Relaxed point defects in Cu3Ga3Te4Se2 (C2)

Each is one defect in a periodic cell, named by the atoms that it adds and removes. Nearby atoms may have rearranged, and its site needn't be the most stable one. Unless it was free, the lattice is the bulk crystal's, which may come from another functional.

Au in place of one Cu atom (AuCu53Ga54Se36Te72), relaxed in r2SCAN+rVV10:
216
Lattice="2.853 0 -17.3476 0 17.624 0 18.642 8.812 -5.762" pbc="T T T"
Ga 19.938 11.71 -21.887
Ga 19.923 17.602 -21.888
Ga 19.922 23.448 -21.891
Se 15.341 7.318 -21.169
Se 15.34 13.189 -21.173
Se 15.341 19.058 -21.179
Te 18.207 10.257 -20.587
Te 18.206 16.132 -20.585
Te 18.195 22 -20.584
Se 20.997 24.909 -20.216
Ga 13.685 20.479 -20.06
Ga 13.68 8.734 -20.043
Ga 13.679 14.604 -20.047
Cu 16.48 11.812 -19.553
Cu 16.473 17.682 -19.552
Cu 16.471 23.556 -19.55
Cu 19.524 8.788 -18.975
Cu 19.527 14.658 -18.98
Cu 19.524 20.535 -18.978
Te 11.917 7.345 -18.702
Te 11.921 13.214 -18.702
Te 11.936 19.088 -18.716
Te 14.821 10.336 -18.29
Te 14.814 16.207 -18.29
Te 14.81 22.081 -18.291
Ga 7.396 5.847 -18.144
Ga 7.392 11.7 -18.121
Ga 7.403 17.542 -18.142
Te 17.757 13.21 -17.855
Te 17.753 19.083 -17.856
Te 17.752 24.959 -17.855
Cu 10.185 8.903 -17.683
Cu 10.193 14.776 -17.686
Cu 10.231 20.681 -17.721
Se 20.526 10.259 -17.313
Se 20.541 16.13 -17.329
Se 20.536 22 -17.324
Cu 13.205 5.969 -16.987
Cu 13.206 11.836 -16.989
Cu 13.201 17.709 -16.988
Te 5.557 4.495 -16.89
Te 5.634 10.273 -16.816
Te 5.638 16.142 -16.82
Ga 16 14.635 -16.554
Ga 15.993 20.51 -16.552
Ga 16.003 8.768 -16.547
Te 8.682 19.076 -16.46
Te 8.572 7.397 -16.381
Te 8.579 13.271 -16.382
Ga 18.972 11.714 -16.096
Ga 18.978 17.585 -16.106
Ga 18.973 23.458 -16.105
Te 11.472 4.406 -15.967
Te 11.477 10.274 -15.969
Te 11.49 16.131 -15.965
Cu 3.819 5.897 -15.673
Cu 3.869 11.725 -15.694
Cu 3.826 17.553 -15.73
Se 14.386 7.318 -15.389
Se 14.392 13.179 -15.393
Se 14.378 19.062 -15.389
Au 6.91 2.974 -15.145
Cu 6.916 8.873 -15.117
Cu 6.916 14.742 -15.12
Te 17.25 10.255 -14.794
Te 17.249 16.129 -14.806
Te 17.246 22.003 -14.803
Ga 9.734 5.82 -14.621
Ga 9.721 11.67 -14.627
Ga 9.731 17.519 -14.624
Se 2.379 4.361 -14.45
Se 2.377 10.246 -14.453
Se 20.063 19.053 -14.435
Se 20.058 24.926 -14.433
Ga 12.74 8.745 -14.256
Ga 12.741 14.593 -14.259
Ga 12.722 20.482 -14.262
Te 5.192 7.319 -14.077
Te 5.186 13.192 -14.084
Te 5.092 18.966 -14.042
Cu 15.526 11.812 -13.769
Cu 15.52 17.682 -13.773
Cu 15.518 23.556 -13.771
Se 8.059 10.251 -13.505
Se 8.051 16.123 -13.505
Se 8.122 4.449 -13.401
Cu 18.574 8.786 -13.19
Cu 18.574 14.66 -13.199
Cu 18.572 20.535 -13.195
Te 10.983 7.361 -12.914
Te 10.969 13.215 -12.919
Te 10.962 19.087 -12.925
Ga 3.454 2.899 -12.765
Ga 3.464 8.778 -12.779
Ga 3.459 14.646 -12.778
Te 13.872 10.345 -12.5
Te 13.865 16.205 -12.505
Te 13.86 22.083 -12.506
Ga 6.448 5.86 -12.307
Ga 6.444 11.698 -12.342
Ga 6.436 17.549 -12.313
Te 16.802 13.213 -12.081
Te 16.797 19.086 -12.079
Te 16.799 24.959 -12.077
Cu 9.246 8.914 -11.9
Cu 9.242 14.781 -11.906
Cu 9.268 20.642 -11.859
Se 19.587 16.133 -11.55
Se 19.587 22.006 -11.546
Cu 12.258 5.973 -11.202
Cu 12.254 11.844 -11.202
Cu 12.248 17.711 -11.207
Te 4.695 4.4 -11.033
Te 4.686 10.278 -11.03
Te 4.677 16.128 -11.009
Ga 15.054 8.768 -10.764
Ga 15.053 14.637 -10.765
Ga 15.045 20.513 -10.767
Te 7.634 7.426 -10.574
Te 7.631 13.27 -10.604
Te 7.625 19.145 -10.604
Ga 18.028 11.712 -10.339
Ga 18.025 17.589 -10.331
Ga 18.025 23.462 -10.327
Te 10.529 10.282 -10.184
Te 10.523 16.149 -10.185
Te 10.541 22.033 -10.167
Cu 2.922 5.85 -9.916
Cu 2.914 11.723 -9.909
Cu 2.907 17.595 -9.909
Se 13.438 7.319 -9.604
Se 13.437 13.189 -9.605
Se 13.429 19.061 -9.608
Cu 5.967 2.992 -9.339
Cu 5.963 8.884 -9.325
Cu 5.973 14.731 -9.325
Te 16.308 10.259 -9.024
Te 16.302 16.133 -9.023
Te 16.299 22.005 -9.023
Ga 8.771 5.8 -8.837
Ga 8.768 11.673 -8.845
Ga 8.762 17.544 -8.847
Se 1.427 4.371 -8.674
Se 19.108 13.177 -8.674
Se 19.109 19.058 -8.659
Se 19.112 24.928 -8.654
Ga 11.779 8.736 -8.479
Ga 11.778 14.605 -8.479
Ga 11.779 20.478 -8.469
Te 4.235 1.441 -8.307
Te 4.237 7.318 -8.304
Te 4.236 13.186 -8.297
Cu 14.581 11.811 -7.991
Cu 14.574 17.684 -7.993
Cu 14.574 23.557 -7.99
Se 7.105 4.377 -7.726
Se 7.109 10.258 -7.717
Se 7.104 16.126 -7.719
Cu 17.624 8.786 -7.415
Cu 17.622 14.657 -7.421
Cu 17.621 20.536 -7.417
Te 10.022 7.347 -7.132
Te 10.017 13.217 -7.135
Te 10.013 19.087 -7.137
Ga 2.514 2.903 -7.003
Ga 2.512 8.776 -7.002
Ga 2.509 14.65 -7.002
Te 12.92 10.338 -6.726
Te 12.92 16.206 -6.728
Te 12.916 22.086 -6.72
Ga 5.492 5.824 -6.558
Ga 5.495 11.699 -6.554
Ga 5.49 17.579 -6.555
Te 15.859 13.207 -6.291
Te 15.848 19.09 -6.297
Te 15.856 24.957 -6.293
Cu 8.29 8.907 -6.121
Cu 8.291 14.782 -6.121
Cu 8.288 20.656 -6.125
Se 0.954 1.442 -5.783
Se 18.619 16.15 -5.772
Se 18.638 22.001 -5.764
Cu 11.308 5.97 -5.421
Cu 11.307 11.84 -5.424
Cu 11.305 17.709 -5.428
Te 3.732 4.402 -5.251
Te 3.732 10.28 -5.255
Te 3.73 16.15 -5.253
Ga 14.104 8.766 -4.988
Ga 14.106 14.637 -4.986
Ga 14.097 20.512 -4.987
Te 6.679 7.399 -4.822
Te 6.685 13.265 -4.823
Te 6.68 19.148 -4.819
Te 9.578 10.275 -4.405
Te 9.577 16.15 -4.406
Te 9.575 22.028 -4.411
Cu 1.963 5.857 -4.131
Cu 1.961 11.726 -4.13
Cu 1.965 17.599 -4.122
Cu 5.015 2.992 -3.558
Cu 5.026 8.885 -3.567
Cu 5.015 14.732 -3.575
Ga 7.819 5.798 -3.064
Ga 7.822 11.668 -3.06
Ga 7.817 17.542 -3.066
Te 3.293 1.439 -2.515
Te 3.289 7.341 -2.541
Te 3.285 13.19 -2.523
Se 6.161 16.099 -1.962
Se 6.15 4.381 -1.947
Se 6.157 10.253 -1.939
Ga 1.555 2.902 -1.239
Ga 1.556 8.783 -1.225
Ga 1.557 14.648 -1.223
Se 0 1.448 -0.008

Ag in place of one Cu atom (AgCu53Ga54Se36Te72), relaxed in r2SCAN+rVV10:
216
Lattice="2.853 0 -17.3476 0 17.624 0 18.642 8.812 -5.762" pbc="T T T"
Ga 19.917 11.755 -21.902
Ga 19.934 17.59 -21.888
Ga 19.908 23.411 -21.882
Se 15.344 7.317 -21.172
Se 15.34 13.19 -21.173
Se 15.324 19.05 -21.17
Te 18.222 10.261 -20.593
Te 18.203 16.135 -20.585
Te 18.175 21.972 -20.584
Se 20.895 24.8 -20.109
Ga 13.683 8.734 -20.045
Ga 13.677 14.602 -20.047
Ga 13.673 20.478 -20.047
Cu 16.486 11.81 -19.559
Cu 16.47 17.68 -19.55
Cu 16.469 23.551 -19.55
Cu 19.527 14.661 -18.981
Cu 19.517 20.519 -18.975
Cu 19.497 8.803 -18.943
Te 11.923 7.343 -18.704
Te 11.917 13.216 -18.702
Te 11.915 19.089 -18.704
Te 14.826 10.336 -18.291
Te 14.811 16.205 -18.29
Te 14.811 22.079 -18.288
Ga 7.397 5.832 -18.124
Ga 7.396 11.696 -18.123
Ga 7.41 17.577 -18.146
Te 17.759 13.21 -17.858
Te 17.746 19.076 -17.85
Te 17.736 24.954 -17.845
Cu 10.193 8.904 -17.689
Cu 10.187 14.781 -17.69
Cu 10.188 20.656 -17.691
Se 20.537 16.131 -17.327
Se 20.524 21.959 -17.292
Cu 13.205 5.966 -16.987
Cu 13.209 11.838 -16.994
Cu 13.196 17.71 -16.989
Te 5.728 16.066 -16.867
Te 5.641 4.408 -16.82
Te 5.638 10.27 -16.818
Ga 16.001 14.636 -16.555
Ga 15.993 8.763 -16.538
Ga 15.993 20.508 -16.548
Te 8.582 7.402 -16.385
Te 8.597 13.252 -16.38
Te 8.582 19.141 -16.393
Ga 18.982 11.716 -16.103
Ga 18.978 17.583 -16.102
Ga 18.972 23.455 -16.102
Te 11.485 10.269 -15.976
Te 11.47 16.147 -15.969
Te 11.476 22.025 -15.974
Cu 3.874 5.86 -15.697
Cu 3.874 11.72 -15.691
Ag 3.803 17.599 -15.695
Se 14.38 7.311 -15.383
Se 14.385 13.187 -15.394
Se 14.377 19.059 -15.389
Cu 6.965 3.034 -15.137
Cu 6.921 8.871 -15.118
Cu 6.951 14.711 -15.091
Te 17.254 10.258 -14.8
Te 17.248 16.126 -14.804
Te 17.243 22 -14.8
Ga 9.734 5.811 -14.629
Ga 9.734 11.657 -14.627
Ga 9.714 17.544 -14.628
Se 2.385 4.378 -14.457
Se 2.38 10.241 -14.451
Se 20.061 19.047 -14.426
Se 20.062 24.926 -14.435
Ga 12.729 8.732 -14.263
Ga 12.729 14.604 -14.263
Ga 12.723 20.483 -14.263
Te 5.192 7.32 -14.083
Te 5.19 13.186 -14.078
Te 5.266 1.53 -14.008
Cu 15.524 11.813 -13.773
Cu 15.522 17.682 -13.772
Cu 15.52 23.554 -13.768
Se 8.078 4.399 -13.502
Se 8.064 10.247 -13.505
Se 8.057 16.129 -13.496
Cu 18.576 8.788 -13.194
Cu 18.572 14.659 -13.196
Cu 18.571 20.534 -13.194
Te 10.974 7.347 -12.915
Te 10.969 13.215 -12.92
Te 10.963 19.09 -12.922
Ga 3.466 2.926 -12.762
Ga 3.467 8.774 -12.776
Ga 3.449 14.587 -12.738
Te 13.861 10.34 -12.516
Te 13.862 16.208 -12.507
Te 13.86 22.084 -12.505
Ga 6.447 5.829 -12.337
Ga 6.448 11.691 -12.34
Ga 6.452 17.572 -12.312
Te 16.8 13.212 -12.079
Te 16.797 19.087 -12.079
Te 16.803 24.959 -12.079
Cu 9.245 8.905 -11.901
Cu 9.245 14.779 -11.901
Cu 9.239 20.655 -11.902
Se 1.907 1.453 -11.559
Se 19.587 16.138 -11.555
Se 19.589 22.005 -11.548
Cu 12.254 5.968 -11.201
Cu 12.254 11.841 -11.205
Cu 12.246 17.713 -11.207
Te 4.685 4.424 -11.012
Te 4.689 10.272 -11.027
Te 4.676 16.141 -11.035
Ga 15.042 8.765 -10.784
Ga 15.05 14.638 -10.769
Ga 15.046 20.515 -10.766
Te 7.633 7.401 -10.598
Te 7.629 13.27 -10.604
Te 7.64 19.143 -10.583
Ga 18.03 11.717 -10.332
Ga 18.026 17.59 -10.333
Ga 18.026 23.459 -10.33
Te 10.523 4.404 -10.188
Te 10.528 10.278 -10.187
Te 10.522 16.151 -10.182
Cu 2.91 5.866 -9.899
Cu 2.922 11.707 -9.883
Cu 2.914 17.595 -9.912
Se 13.439 7.314 -9.606
Se 13.434 13.191 -9.609
Se 13.428 19.064 -9.611
Cu 5.969 2.996 -9.339
Cu 5.973 8.87 -9.335
Cu 5.968 14.745 -9.34
Te 16.287 10.26 -9.044
Te 16.299 16.137 -9.029
Te 16.303 22.004 -9.021
Ga 8.768 5.797 -8.844
Ga 8.769 11.671 -8.847
Ga 8.772 17.545 -8.829
Se 1.425 4.371 -8.671
Se 19.118 13.221 -8.692
Se 19.113 19.052 -8.659
Ga 11.78 8.733 -8.482
Ga 11.777 14.605 -8.479
Ga 11.773 20.484 -8.483
Te 4.237 1.442 -8.307
Te 4.242 7.323 -8.298
Te 4.244 13.19 -8.297
Cu 14.575 11.816 -7.992
Cu 14.573 17.687 -7.997
Cu 14.579 23.559 -7.986
Se 7.107 4.377 -7.725
Se 7.112 10.25 -7.722
Se 7.103 16.125 -7.72
Cu 17.598 8.767 -7.461
Cu 17.619 14.669 -7.421
Cu 17.624 20.531 -7.416
Te 10.023 7.341 -7.138
Te 10.019 13.214 -7.136
Te 10.018 19.098 -7.132
Ga 2.516 2.904 -7.003
Ga 2.514 8.775 -7
Ga 2.513 14.65 -7.002
Te 12.921 10.334 -6.728
Te 12.909 16.221 -6.734
Te 12.918 22.079 -6.726
Ga 5.496 5.825 -6.558
Ga 5.499 11.696 -6.554
Ga 5.492 17.579 -6.556
Te 15.831 13.238 -6.299
Te 15.852 19.08 -6.296
Te 15.866 24.949 -6.281
Cu 8.293 8.902 -6.122
Cu 8.291 14.78 -6.124
Cu 8.289 20.659 -6.122
Se 18.563 10.376 -5.907
Se 0.952 1.447 -5.784
Se 18.639 16.132 -5.767
Cu 11.313 5.967 -5.423
Cu 11.31 11.839 -5.425
Cu 11.296 17.712 -5.428
Te 3.741 4.399 -5.254
Te 3.737 10.27 -5.254
Te 3.735 16.15 -5.252
Ga 14.109 8.766 -4.988
Ga 14.086 14.658 -4.988
Ga 14.085 20.49 -4.988
Te 6.682 7.396 -4.819
Te 6.684 13.267 -4.82
Te 6.682 19.15 -4.822
Te 9.58 10.274 -4.408
Te 9.577 16.146 -4.41
Te 9.579 22.028 -4.408
Cu 1.98 5.871 -4.153
Cu 1.961 11.714 -4.142
Cu 1.963 17.597 -4.13
Cu 5.018 2.992 -3.557
Cu 5.026 8.875 -3.561
Cu 5.02 14.74 -3.562
Ga 7.821 5.795 -3.063
Ga 7.823 11.667 -3.063
Ga 7.825 17.546 -3.073
Se 0.477 16.108 -2.896
Te 3.28 1.447 -2.526
Te 3.293 7.324 -2.528
Te 3.293 13.169 -2.542
Se 6.168 16.127 -1.959
Se 6.154 4.379 -1.944
Se 6.16 10.25 -1.942
Ga 1.568 2.961 -1.264
Ga 1.562 8.775 -1.225
Ga 1.57 14.625 -1.241
Se 0.004 13.182 -0.001

Pd in place of one Cu atom (Cu23Ga24PdSe16Te32, charge +1, atomic moments summing to 1.6 μB), relaxed in r2SCAN+rVV10:
96
Lattice="0 -11.7493 0 1.902 -5.8747 -11.565 17.691 2.9373 0.0205" pbc="T T T"
Cu 12.254 -11.669 -11.209
Cu 12.262 -5.793 -11.214
Te 4.667 -13.21 -11.059
Te 4.676 -7.361 -11.042
Ga 15.066 -14.743 -10.764
Ga 15.061 -8.871 -10.764
Te 7.627 -16.142 -10.672
Te 7.632 -10.223 -10.597
Ga 18.029 -11.794 -10.329
Ga 18.026 -5.932 -10.324
Te 10.523 -13.224 -10.183
Te 10.531 -7.352 -10.199
Cu 2.9 -11.776 -9.91
Cu 2.87 -5.947 -9.933
Se 13.432 -10.315 -9.61
Se 13.438 -4.44 -9.613
Pd 5.994 -14.629 -9.309
Cu 5.963 -8.759 -9.349
Te 16.302 -13.242 -9.015
Te 16.297 -7.377 -9.013
Ga 8.767 -5.958 -8.853
Ga 8.795 -11.797 -8.828
Se 19.111 -10.324 -8.658
Se 19.096 -4.464 -8.648
Ga 11.792 -8.885 -8.477
Ga 11.788 -3.018 -8.482
Te 4.244 -10.31 -8.306
Te 4.187 -4.501 -8.325
Cu 14.571 -11.692 -7.989
Cu 14.572 -5.813 -7.992
Se 7.104 -7.383 -7.735
Se 7.155 -13.163 -7.637
Cu 17.627 -8.844 -7.415
Cu 17.62 -2.967 -7.412
Te 10.04 -10.264 -7.125
Te 10.015 -4.405 -7.149
Ga 2.518 -14.728 -7.008
Ga 2.512 -8.858 -6.999
Te 12.917 -13.168 -6.721
Te 12.923 -7.284 -6.719
Ga 5.49 -5.941 -6.566
Ga 5.5 -11.759 -6.518
Te 15.856 -10.292 -6.295
Te 15.858 -4.419 -6.296
Cu 8.293 -8.716 -6.123
Cu 8.31 -2.845 -6.1
Se 0.95 -10.319 -5.785
Se 18.636 -1.497 -5.766
Cu 11.317 -11.657 -5.419
Cu 11.301 -5.783 -5.433
Te 3.74 -13.226 -5.257
Te 3.729 -7.353 -5.246
Ga 14.11 -8.86 -4.981
Ga 14.109 -2.99 -4.985
Te 6.679 -10.189 -4.788
Te 6.673 -4.357 -4.835
Ga 17.082 -5.92 -4.55
Ga 17.082 -0.035 -4.543
Te 9.576 -7.345 -4.408
Te 9.588 -1.465 -4.395
Cu 1.965 -11.787 -4.135
Cu 1.947 -5.906 -4.141
Se 12.482 -10.306 -3.817
Se 12.481 -4.437 -3.831
Cu 5.013 -2.894 -3.578
Cu 5.004 -8.742 -3.534
Te 15.354 -7.366 -3.235
Te 15.349 -1.488 -3.238
Ga 7.813 -11.828 -3.066
Ga 7.818 -5.947 -3.07
Se 18.153 -4.441 -2.884
Se 18.164 1.429 -2.872
Ga 10.828 -8.881 -2.691
Ga 10.835 -3.018 -2.69
Te 3.282 -10.312 -2.536
Te 3.286 -4.441 -2.541
Cu 13.619 -5.815 -2.213
Cu 13.625 0.066 -2.205
Se 6.16 -1.527 -1.965
Se 6.154 -7.363 -1.935
Cu 16.68 -8.839 -1.639
Cu 16.665 -2.966 -1.646
Te 9.068 -4.411 -1.355
Te 9.06 -10.288 -1.345
Ga 1.553 -8.852 -1.238
Ga 1.564 -2.984 -1.231
Te 11.975 -7.292 -0.935
Te 11.977 -1.418 -0.939
Ga 4.547 -5.906 -0.778
Ga 4.529 -0.093 -0.822
Te 14.906 -4.422 -0.516
Te 14.92 1.456 -0.511
Cu 7.336 -8.717 -0.339
Cu 7.341 -2.85 -0.345
Se 17.686 -7.37 0.015
Se 0 -4.448 -0.01

Pd in place of one Cu atom (Cu23Ga24PdSe16Te32, atomic moments summing to 0.8 μB), relaxed in r2SCAN+rVV10:
96
Lattice="0 -11.7493 0 1.902 -5.8747 -11.565 17.691 2.9373 0.0205" pbc="T T T"
Cu 12.248 -11.668 -11.207
Cu 12.261 -5.794 -11.218
Te 4.588 -13.182 -11.044
Te 4.687 -7.354 -11.046
Ga 15.052 -14.734 -10.768
Ga 15.063 -8.874 -10.765
Te 7.628 -10.231 -10.593
Te 7.666 -4.419 -10.627
Ga 18.033 -11.794 -10.329
Ga 18.012 -5.911 -10.331
Te 10.519 -13.222 -10.177
Te 10.554 -7.374 -10.195
Cu 2.859 -11.731 -9.904
Cu 2.875 -5.944 -9.933
Se 13.443 -10.326 -9.608
Se 13.432 -4.438 -9.615
Pd 5.973 -14.623 -9.362
Cu 5.964 -8.756 -9.347
Te 16.306 -13.247 -9.02
Te 16.297 -7.374 -9.018
Ga 8.799 -5.982 -8.858
Ga 8.781 -11.811 -8.82
Se 19.104 -10.319 -8.66
Se 19.098 -4.461 -8.65
Ga 11.795 -8.902 -8.479
Ga 11.78 -3.022 -8.48
Te 4.192 -4.473 -8.351
Te 4.242 -10.309 -8.304
Cu 14.579 -11.699 -7.983
Cu 14.568 -5.815 -7.996
Se 7.154 -13.202 -7.651
Se 7.112 -7.381 -7.735
Cu 17.628 -8.836 -7.413
Cu 17.625 -2.964 -7.409
Te 10.034 -10.27 -7.123
Te 10.018 -4.415 -7.143
Ga 2.518 -14.725 -7.017
Ga 2.515 -8.856 -7.001
Te 12.918 -13.172 -6.723
Te 12.92 -7.292 -6.722
Ga 5.494 -5.923 -6.589
Ga 5.519 -11.776 -6.541
Te 15.859 -10.289 -6.295
Te 15.854 -4.416 -6.304
Cu 8.291 -8.715 -6.118
Cu 8.318 -2.846 -6.092
Se 0.956 -10.314 -5.781
Se 0.953 -4.433 -5.783
Cu 11.316 -11.66 -5.42
Cu 11.302 -5.788 -5.426
Te 3.746 -13.226 -5.264
Te 3.736 -7.343 -5.257
Ga 14.113 -8.86 -4.984
Ga 14.108 -2.991 -4.985
Te 6.676 -10.198 -4.794
Te 6.676 -4.359 -4.835
Ga 17.081 -5.916 -4.558
Ga 17.086 -0.037 -4.545
Te 9.573 -7.346 -4.401
Te 9.595 -1.469 -4.388
Cu 1.98 -11.781 -4.129
Cu 1.958 -5.903 -4.132
Se 12.489 -10.307 -3.823
Se 12.484 -4.439 -3.827
Cu 5.009 -2.898 -3.579
Cu 5.003 -8.742 -3.54
Te 15.358 -7.366 -3.239
Te 15.353 -1.491 -3.241
Ga 7.815 -11.83 -3.064
Ga 7.807 -5.955 -3.062
Se 18.153 -4.443 -2.896
Se 0.476 -1.503 -2.899
Ga 10.829 -8.893 -2.696
Ga 10.834 -3.023 -2.687
Te 3.289 -10.309 -2.515
Te 3.287 -4.442 -2.521
Cu 13.625 -5.817 -2.209
Cu 13.626 0.061 -2.208
Se 6.163 -1.531 -1.968
Se 6.142 -7.367 -1.923
Cu 16.678 -8.842 -1.639
Cu 16.675 -2.966 -1.645
Te 9.064 -4.414 -1.355
Te 9.062 -10.285 -1.349
Ga 1.55 -8.84 -1.233
Ga 1.56 -2.971 -1.229
Te 11.964 -7.288 -0.943
Te 11.979 -1.424 -0.94
Ga 4.566 -0.076 -0.794
Ga 4.522 -5.931 -0.748
Te 14.914 -4.418 -0.516
Te 14.901 1.469 -0.516
Cu 7.338 -8.717 -0.335
Cu 7.337 -2.852 -0.341
Se 17.685 -7.372 0.012
Se 17.668 -1.473 0.004

Pd in place of one Cu atom (Cu53Ga54PdSe36Te72, charge -1), relaxed in r2SCAN+rVV10:
216
Lattice="2.853 0 -17.3476 0 17.624 0 18.642 8.812 -5.762" pbc="T T T"
Ga 19.955 11.712 -21.884
Ga 19.932 17.6 -21.893
Ga 19.928 23.452 -21.882
Se 15.343 7.317 -21.167
Se 15.342 13.188 -21.173
Se 15.343 19.056 -21.179
Te 18.212 10.258 -20.588
Te 18.212 16.131 -20.588
Te 18.195 21.999 -20.582
Se 21.006 24.915 -20.212
Ga 13.678 20.467 -20.052
Ga 13.676 8.727 -20.038
Ga 13.68 14.604 -20.047
Cu 16.482 11.809 -19.552
Cu 16.478 17.679 -19.554
Cu 16.468 23.552 -19.544
Cu 19.525 8.787 -18.973
Cu 19.534 14.652 -18.983
Cu 19.525 20.532 -18.979
Te 11.912 7.34 -18.698
Te 11.926 13.211 -18.701
Te 11.924 19.087 -18.704
Te 14.823 10.33 -18.289
Te 14.817 16.207 -18.291
Te 14.803 22.079 -18.288
Ga 7.355 5.822 -18.122
Ga 7.393 11.698 -18.117
Ga 7.435 17.563 -18.122
Te 17.762 13.207 -17.853
Te 17.752 19.083 -17.855
Te 17.752 24.957 -17.854
Cu 10.178 8.895 -17.676
Cu 10.199 14.775 -17.685
Cu 10.206 20.662 -17.702
Se 20.521 10.251 -17.304
Se 20.537 21.999 -17.324
Cu 13.191 5.962 -16.977
Cu 13.208 11.832 -16.987
Cu 13.202 17.708 -16.988
Te 5.6 4.437 -16.82
Te 5.636 10.27 -16.813
Te 5.641 16.159 -16.817
Ga 16.002 14.631 -16.558
Ga 15.99 20.509 -16.55
Ga 16.004 8.764 -16.542
Te 8.572 7.38 -16.38
Te 8.578 13.273 -16.381
Te 8.614 19.135 -16.423
Ga 18.976 11.706 -16.093
Ga 18.982 17.581 -16.108
Ga 18.976 23.459 -16.105
Te 11.456 4.408 -15.96
Te 11.477 10.273 -15.968
Te 11.491 16.132 -15.962
Cu 3.841 5.874 -15.697
Cu 3.871 11.725 -15.692
Cu 3.845 17.58 -15.698
Se 14.383 7.316 -15.387
Se 14.396 13.176 -15.394
Se 14.377 19.062 -15.387
Pd 6.943 3.002 -15.118
Cu 6.918 8.861 -15.116
Cu 6.917 14.752 -15.119
Te 17.248 10.253 -14.79
Te 17.249 16.127 -14.808
Te 17.246 22.003 -14.803
Ga 9.707 17.55 -14.667
Ga 9.706 5.801 -14.591
Ga 9.721 11.67 -14.626
Se 2.381 10.241 -14.45
Se 2.389 4.359 -14.448
Se 20.066 19.052 -14.436
Se 20.058 24.925 -14.429
Ga 12.739 8.745 -14.251
Ga 12.741 14.593 -14.267
Ga 12.708 20.481 -14.265
Te 5.195 7.304 -14.079
Te 5.188 13.196 -14.084
Te 5.158 19.036 -14.101
Cu 15.528 11.811 -13.768
Cu 15.521 17.681 -13.772
Cu 15.519 23.556 -13.768
Se 8.06 10.248 -13.505
Se 8.052 16.139 -13.507
Se 8.101 4.407 -13.432
Cu 18.574 8.786 -13.187
Cu 18.576 14.659 -13.201
Cu 18.575 20.536 -13.194
Te 10.989 7.361 -12.911
Te 10.971 13.216 -12.918
Te 10.958 19.08 -12.932
Ga 3.477 2.861 -12.781
Ga 3.479 8.764 -12.783
Ga 3.463 14.653 -12.772
Te 13.874 10.348 -12.498
Te 13.865 16.202 -12.505
Te 13.857 22.082 -12.509
Ga 6.404 17.579 -12.358
Ga 6.478 5.833 -12.32
Ga 6.445 11.697 -12.344
Te 16.802 13.214 -12.084
Te 16.799 19.087 -12.077
Te 16.799 24.959 -12.073
Cu 9.249 8.912 -11.899
Cu 9.238 14.788 -11.914
Cu 9.263 20.647 -11.871
Se 1.901 7.315 -11.567
Se 19.588 16.134 -11.554
Se 19.59 22.007 -11.542
Cu 12.26 5.974 -11.199
Cu 12.255 11.845 -11.202
Cu 12.244 17.713 -11.213
Te 4.696 4.396 -11.048
Te 4.688 10.275 -11.031
Te 4.68 16.132 -11.009
Ga 15.054 8.771 -10.761
Ga 15.055 14.637 -10.768
Ga 15.041 20.515 -10.769
Te 7.632 7.429 -10.573
Te 7.633 13.271 -10.605
Te 7.62 19.142 -10.614
Ga 18.033 11.719 -10.339
Ga 18.028 17.588 -10.331
Ga 18.028 23.465 -10.321
Te 10.532 10.283 -10.183
Te 10.521 16.149 -10.185
Te 10.538 22.032 -10.173
Cu 2.929 5.839 -9.923
Cu 2.918 11.723 -9.909
Cu 2.908 17.592 -9.905
Se 13.439 7.32 -9.6
Se 13.44 13.189 -9.604
Se 13.426 19.062 -9.609
Cu 5.968 2.994 -9.347
Cu 5.962 8.882 -9.322
Cu 5.973 14.733 -9.327
Te 16.313 10.259 -9.024
Te 16.302 16.134 -9.024
Te 16.298 22.005 -9.023
Ga 8.753 17.551 -8.858
Ga 8.769 5.804 -8.845
Ga 8.769 11.672 -8.847
Se 1.428 4.37 -8.673
Se 19.106 13.187 -8.683
Se 19.109 19.058 -8.658
Ga 11.777 8.735 -8.477
Ga 11.779 14.606 -8.482
Ga 11.775 20.483 -8.472
Te 4.239 1.442 -8.307
Te 4.237 7.312 -8.306
Te 4.239 13.186 -8.295
Cu 14.585 11.811 -7.99
Cu 14.574 17.686 -7.996
Cu 14.575 23.559 -7.985
Se 7.109 4.375 -7.727
Se 7.11 10.256 -7.716
Se 7.104 16.127 -7.717
Cu 17.628 8.79 -7.409
Cu 17.623 14.659 -7.422
Cu 17.621 20.539 -7.415
Te 10.022 7.342 -7.131
Te 10.017 13.217 -7.135
Te 10.013 19.086 -7.14
Ga 2.518 2.903 -7.002
Ga 2.517 8.773 -7.003
Ga 2.512 14.652 -6.999
Te 12.921 10.337 -6.726
Te 12.923 16.205 -6.728
Te 12.915 22.085 -6.718
Ga 5.494 5.819 -6.558
Ga 5.499 11.698 -6.553
Ga 5.492 17.582 -6.553
Te 15.863 13.204 -6.289
Te 15.848 19.09 -6.298
Te 15.859 24.956 -6.289
Cu 8.289 8.903 -6.12
Cu 8.292 14.783 -6.119
Cu 8.289 20.655 -6.121
Se 0.955 1.444 -5.783
Se 18.627 16.146 -5.773
Se 18.639 22.003 -5.763
Cu 11.307 5.968 -5.416
Cu 11.306 11.838 -5.424
Cu 11.306 17.71 -5.43
Te 3.734 10.28 -5.256
Te 3.736 4.398 -5.247
Te 3.73 16.155 -5.249
Ga 14.108 8.768 -4.985
Ga 14.112 14.635 -4.988
Ga 14.099 20.512 -4.986
Te 6.678 7.396 -4.821
Te 6.686 13.264 -4.821
Te 6.68 19.148 -4.813
Te 9.578 10.272 -4.403
Te 9.581 16.151 -4.405
Te 9.574 22.027 -4.403
Cu 1.966 5.86 -4.135
Cu 1.964 11.725 -4.127
Cu 1.97 17.611 -4.112
Cu 5.027 8.885 -3.566
Cu 5.014 14.729 -3.577
Cu 5.01 2.988 -3.544
Ga 7.808 5.789 -3.056
Ga 7.823 11.667 -3.058
Ga 7.817 17.537 -3.059
Se 0.475 16.117 -2.889
Te 3.286 1.442 -2.494
Te 3.29 7.342 -2.543
Te 3.285 13.19 -2.519
Se 6.167 16.09 -1.967
Se 6.145 4.382 -1.938
Se 6.159 10.252 -1.937
Ga 1.566 2.942 -1.216
Ga 1.562 8.778 -1.228
Ga 1.566 14.66 -1.208
Se 0.007 1.451 -0.006
